Relaxed structures from a DFT study of Mn on Co's site in Co (Fm-3m)

They can include metastable forms and reference structures, such as a clean host or a free molecule. Learned potentials proposed many of the starting structures, and made any amorphous part.

A periodic cell (Co107Mn, net moment 177.5 μB), relaxed in RPBE:
108
Lattice="0 -10.6665 0 -10.6665 0 0 0 0 -10.6665" pbc="T T T"
Co -5.337 -10.663 -8.894
Co -7.122 -8.887 -8.894
Co -3.554 -8.888 -8.894
Mn -0.005 -8.889 -8.895
Co -8.875 -7.093 -8.896
Co -5.337 -7.115 -8.894
Co -1.799 -7.093 -8.894
Co -7.114 -5.333 -8.895
Co -3.561 -5.332 -8.895
Co -0.004 -5.341 -8.894
Co -8.896 -3.556 -8.894
Co -5.337 -3.556 -8.894
Co -1.778 -3.556 -8.895
Co -7.114 -1.779 -8.895
Co -3.562 -1.78 -8.894
Co -0.002 -1.77 -8.894
Co -8.876 -0.018 -8.894
Co -1.799 -0.018 -8.893
Co -8.875 -8.89 -7.101
Co -5.337 -8.888 -7.12
Co -1.8 -8.889 -7.099
Co -7.111 -7.109 -7.115
Co -3.563 -7.111 -7.116
Co -0.004 -7.094 -7.1
Co -8.89 -5.33 -7.116
Co -5.337 -5.333 -7.116
Co -1.783 -5.331 -7.115
Co -7.115 -3.556 -7.116
Co -3.56 -3.556 -7.116
Co -0.003 -3.556 -7.12
Co -8.891 -1.781 -7.115
Co -5.337 -1.778 -7.116
Co -1.784 -1.779 -7.117
Co -7.113 -0.002 -7.114
Co -3.563 -0.001 -7.115
Co -0.003 -0.018 -7.1
Co -7.114 -8.889 -5.338
Co -3.561 -8.889 -5.338
Co -0.004 -8.889 -5.346
Co -8.891 -7.11 -5.336
Co -5.337 -7.111 -5.339
Co -1.784 -7.11 -5.337
Co -7.114 -5.333 -5.338
Co -3.56 -5.333 -5.338
Co -0.004 -5.332 -5.338
Co -8.892 -3.557 -5.339
Co -5.337 -3.556 -5.34
Co -1.782 -3.557 -5.339
Co -7.115 -1.779 -5.338
Co -3.56 -1.778 -5.339
Co -0.004 -1.779 -5.338
Co -8.89 -0.002 -5.336
Co -5.337 -0.001 -5.339
Co -1.785 -0.001 -5.337
Co -0.004 -10.663 -3.56
Co -8.896 -8.889 -3.56
Co -5.337 -8.889 -3.561
Co -1.779 -8.889 -3.561
Co -7.115 -7.11 -3.56
Co -3.559 -7.11 -3.56
Co -0.004 -7.115 -3.56
Co -8.892 -5.334 -3.561
Co -5.337 -5.335 -3.561
Co -1.782 -5.334 -3.561
Co -7.116 -3.556 -3.561
Co -3.558 -3.556 -3.561
Co -0.004 -3.556 -3.561
Co -8.891 -1.778 -3.561
Co -5.337 -1.777 -3.561
Co -1.783 -1.778 -3.561
Co -7.115 -0.001 -3.561
Co -3.559 -0.001 -3.561
Co -7.113 -8.889 -1.785
Co -3.561 -8.889 -1.785
Co -0.004 -8.889 -1.777
Co -8.891 -7.109 -1.786
Co -5.337 -7.11 -1.784
Co -1.784 -7.11 -1.786
Co -7.114 -5.333 -1.784
Co -3.56 -5.333 -1.784
Co -0.004 -5.332 -1.785
Co -8.892 -3.555 -1.783
Co -5.337 -3.555 -1.782
Co -1.783 -3.555 -1.783
Co -7.114 -1.779 -1.784
Co -3.56 -1.778 -1.784
Co -0.004 -1.78 -1.786
Co -8.891 -0.003 -1.786
Co -5.337 -0.001 -1.783
Co -1.783 -0.003 -1.787
Co -8.876 -8.888 -0.024
Co -5.337 -8.889 -0.003
Co -1.8 -8.889 -0.024
Co -7.112 -7.108 -0.009
Co -3.562 -7.109 -0.008
Co -0.003 -7.095 -0.023
Co -8.891 -5.331 -0.008
Co -5.337 -5.334 -0.007
Co -1.784 -5.331 -0.008
Co -7.115 -3.555 -0.006
Co -3.559 -3.555 -0.006
Co -0.004 -3.555 -0.002
Co -8.893 -1.78 -0.008
Co -5.337 -1.778 -0.007
Co -1.782 -1.781 -0.007
Co -7.112 -0.003 -0.008
Co -3.563 -0.003 -0.007
Co -0.004 -0.017 -0.024

A periodic cell (Co107Mn, net moment 184.5 μB), relaxed in RPBE:
108
Lattice="0 -10.6665 0 -10.6665 0 0 0 0 -10.6665" pbc="T T T"
Co -5.333 -8.889 -10.662
Co 0 -3.555 -10.662
Co -5.333 -10.662 -8.889
Co -7.132 -8.889 -8.889
Co -3.535 -8.889 -8.889
Mn 0 -8.889 -8.889
Co -8.857 -7.079 -8.889
Co -5.333 -7.116 -8.889
Co -1.81 -7.079 -8.889
Co 0 -5.354 -8.889
Co -7.109 -5.332 -8.889
Co -3.557 -5.332 -8.889
Co -8.894 -3.555 -8.889
Co -5.333 -3.555 -8.889
Co -1.773 -3.555 -8.889
Co -7.109 -1.779 -8.889
Co -3.557 -1.779 -8.889
Co 0 -1.757 -8.889
Co -8.857 -0.032 -8.889
Co -1.81 -0.032 -8.889
Co -8.857 -8.889 -7.079
Co -5.333 -8.889 -7.116
Co -1.81 -8.889 -7.079
Co -7.109 -7.106 -7.106
Co -3.557 -7.106 -7.106
Co 0 -7.079 -7.079
Co -8.884 -5.332 -7.106
Co -5.333 -5.33 -7.111
Co -1.782 -5.332 -7.106
Co -7.107 -3.555 -7.111
Co -3.559 -3.555 -7.111
Co 0 -3.555 -7.116
Co -8.884 -1.779 -7.106
Co -5.333 -1.781 -7.111
Co -1.782 -1.779 -7.106
Co -7.109 -0.005 -7.106
Co -3.557 -0.005 -7.106
Co 0 -0.032 -7.079
Co 0 -8.889 -5.354
Co -7.109 -8.889 -5.332
Co -3.557 -8.889 -5.332
Co -8.884 -7.106 -5.332
Co -5.333 -7.111 -5.33
Co -1.782 -7.106 -5.332
Co -7.108 -5.331 -5.331
Co -3.558 -5.331 -5.331
Co 0 -5.332 -5.332
Co -8.888 -3.555 -5.33
Co -5.333 -3.555 -5.333
Co -1.778 -3.555 -5.33
Co -7.108 -1.78 -5.331
Co -3.558 -1.78 -5.331
Co 0 -1.779 -5.332
Co -8.884 -0.005 -5.332
Co -5.333 0 -5.33
Co -1.782 -0.005 -5.332
Co 0 -10.662 -3.555
Co -8.894 -8.889 -3.555
Co -5.333 -8.889 -3.555
Co -1.773 -8.889 -3.555
Co -7.107 -7.111 -3.555
Co -3.559 -7.111 -3.555
Co 0 -7.116 -3.555
Co -8.888 -5.33 -3.555
Co -5.333 -5.333 -3.555
Co -1.778 -5.33 -3.555
Co -7.111 -3.555 -3.555
Co -3.555 -3.555 -3.555
Co 0 -3.555 -3.555
Co -8.888 -1.781 -3.555
Co -5.333 -1.778 -3.555
Co -1.778 -1.781 -3.555
Co -7.107 0 -3.555
Co -3.559 0 -3.555
Co -7.109 -8.889 -1.779
Co -3.557 -8.889 -1.779
Co 0 -8.889 -1.757
Co -8.884 -7.106 -1.779
Co -5.333 -7.111 -1.781
Co -1.782 -7.106 -1.779
Co -7.108 -5.331 -1.78
Co -3.558 -5.331 -1.78
Co 0 -5.332 -1.779
Co -8.888 -3.555 -1.781
Co -5.333 -3.555 -1.778
Co -1.778 -3.555 -1.781
Co -7.108 -1.78 -1.78
Co -3.558 -1.78 -1.78
Co 0 -1.779 -1.779
Co -8.884 -0.005 -1.779
Co -5.333 0 -1.781
Co -1.782 -0.005 -1.779
Co -8.857 -8.889 -0.032
Co -1.81 -8.889 -0.032
Co -7.109 -7.106 -0.005
Co -3.557 -7.106 -0.005
Co 0 -7.079 -0.032
Co -8.884 -5.332 -0.005
Co -5.333 -5.33 0
Co -1.782 -5.332 -0.005
Co -7.107 -3.555 0
Co -3.559 -3.555 0
Co -8.884 -1.779 -0.005
Co -5.333 -1.781 0
Co -1.782 -1.779 -0.005
Co -7.109 -0.005 -0.005
Co -3.557 -0.005 -0.005
Co 0 -0.032 -0.032

A periodic cell (Co107Mn, net moment 175.3 μB), relaxed in PBEsol:
108
Lattice="0 -10.3999 0 -10.3999 0 0 0 0 -10.3999" pbc="T T T"
Co -5.2 -8.667 -10.398
Co 0 -3.467 -10.398
Co -5.2 -10.398 -8.667
Co -6.946 -8.667 -8.667
Co -3.454 -8.667 -8.667
Mn 0 -8.667 -8.667
Co -8.644 -6.911 -8.667
Co -5.2 -6.936 -8.667
Co -1.755 -6.911 -8.667
Co -6.932 -5.199 -8.667
Co -3.468 -5.199 -8.667
Co 0 -5.213 -8.667
Co -8.669 -3.467 -8.667
Co -5.2 -3.467 -8.667
Co -1.731 -3.467 -8.667
Co -6.932 -1.734 -8.667
Co -3.468 -1.734 -8.667
Co 0 -1.721 -8.667
Co -8.644 -0.022 -8.667
Co -1.755 -0.022 -8.667
Co -8.644 -8.667 -6.911
Co -5.2 -8.667 -6.936
Co -1.755 -8.667 -6.911
Co -6.933 -6.93 -6.93
Co -3.467 -6.93 -6.93
Co 0 -6.911 -6.911
Co -8.664 -5.199 -6.93
Co -5.2 -5.198 -6.933
Co -1.736 -5.199 -6.93
Co -6.931 -3.467 -6.933
Co -3.469 -3.467 -6.933
Co 0 -3.467 -6.936
Co -8.664 -1.734 -6.93
Co -5.2 -1.736 -6.933
Co -1.736 -1.734 -6.93
Co -6.933 -0.003 -6.93
Co -3.467 -0.003 -6.93
Co 0 -0.022 -6.911
Co -6.932 -8.667 -5.199
Co -3.468 -8.667 -5.199
Co 0 -8.667 -5.213
Co -8.664 -6.93 -5.199
Co -5.2 -6.933 -5.198
Co -1.736 -6.93 -5.199
Co -6.931 -5.198 -5.198
Co -3.468 -5.198 -5.198
Co 0 -5.199 -5.199
Co -8.667 -3.467 -5.198
Co -5.2 -3.467 -5.2
Co -1.733 -3.467 -5.198
Co -6.931 -1.735 -5.198
Co -3.468 -1.735 -5.198
Co 0 -1.734 -5.199
Co -8.664 -0.003 -5.199
Co -5.2 0 -5.198
Co -1.736 -0.003 -5.199
Co 0 -10.398 -3.467
Co -8.669 -8.667 -3.467
Co -5.2 -8.667 -3.467
Co -1.731 -8.667 -3.467
Co -6.931 -6.933 -3.467
Co -3.469 -6.933 -3.467
Co 0 -6.936 -3.467
Co -8.667 -5.198 -3.467
Co -5.2 -5.2 -3.467
Co -1.733 -5.198 -3.467
Co -6.933 -3.467 -3.467
Co -3.467 -3.467 -3.467
Co 0 -3.467 -3.467
Co -8.667 -1.736 -3.467
Co -5.2 -1.734 -3.467
Co -1.733 -1.736 -3.467
Co -6.931 0 -3.467
Co -3.469 0 -3.467
Co -6.932 -8.667 -1.734
Co -3.468 -8.667 -1.734
Co 0 -8.667 -1.721
Co -8.664 -6.93 -1.734
Co -5.2 -6.933 -1.736
Co -1.736 -6.93 -1.734
Co -6.931 -5.198 -1.735
Co -3.468 -5.198 -1.735
Co 0 -5.199 -1.734
Co -8.667 -3.467 -1.736
Co -5.2 -3.467 -1.734
Co -1.733 -3.467 -1.736
Co -6.931 -1.735 -1.735
Co -3.468 -1.735 -1.735
Co 0 -1.734 -1.734
Co -8.664 -0.003 -1.734
Co -5.2 0 -1.736
Co -1.736 -0.003 -1.734
Co -8.644 -8.667 -0.022
Co -1.755 -8.667 -0.022
Co -6.933 -6.93 -0.003
Co -3.467 -6.93 -0.003
Co 0 -6.911 -0.022
Co -8.664 -5.199 -0.003
Co -5.2 -5.198 0
Co -1.736 -5.199 -0.003
Co -6.931 -3.467 0
Co -3.469 -3.467 0
Co -8.664 -1.734 -0.003
Co -5.2 -1.736 0
Co -1.736 -1.734 -0.003
Co -6.933 -0.003 -0.003
Co -3.467 -0.003 -0.003
Co 0 -0.022 -0.022
